Relaxed structures: HfS2 on InSe

In the stack, the two sheets are strained by up to about 3% to share a cell.

The stack (Hf9In14S18Se14), relaxed in r2SCAN+rVV10:
55
Lattice="10.7507 0 0 5.3754 9.3104 0 0 0 25.5788" pbc="T T F"
Se 6.144 0.887 7.024
Se 9.984 2.217 7.023
Se 3.072 3.546 7.022
Se 6.911 4.878 7.024
Se 10.751 6.207 7.021
Se 14.591 7.538 7.022
Se 7.679 8.867 7.023
In 0.001 0 8.274
In 3.839 1.329 8.272
In 7.68 2.661 8.271
In 11.519 3.992 8.271
In 4.606 5.321 8.272
In 8.448 6.651 8.272
In 12.287 7.978 8.271
In 3.834 1.326 11.064
In 7.684 2.663 11.061
In 11.518 3.993 11.061
In 4.6 5.324 11.063
In 8.451 6.655 11.065
In 12.29 7.972 11.062
In 5.378 9.309 11.07
Se 6.149 0.883 12.296
Se 9.988 2.224 12.315
Se 3.067 3.542 12.311
Se 6.904 4.883 12.303
Se 10.752 6.207 12.322
Se 14.59 7.539 12.323
Se 7.68 8.863 12.326
S 2.099 1.206 15.678
S 5.679 1.21 15.704
S 9.263 1.199 15.687
S 3.902 4.311 15.69
S 7.482 4.303 15.702
S 11.061 4.302 15.677
S 5.69 7.409 15.675
S 9.266 7.413 15.676
S 12.85 7.413 15.679
Hf 0.31 0.169 17.136
Hf 3.89 0.17 17.142
Hf 7.476 0.169 17.146
Hf 2.102 3.274 17.14
Hf 9.271 3.271 17.146
Hf 3.894 6.378 17.139
Hf 7.478 6.378 17.141
Hf 11.06 6.376 17.135
Hf 5.686 3.275 17.154
S 3.888 2.239 18.601
S 7.481 2.238 18.605
S 11.065 2.236 18.598
S 9.273 5.344 18.597
S 12.85 5.346 18.595
S 5.686 5.35 18.602
S 7.473 8.447 18.6
S 11.057 8.44 18.597
S 14.645 8.444 18.599
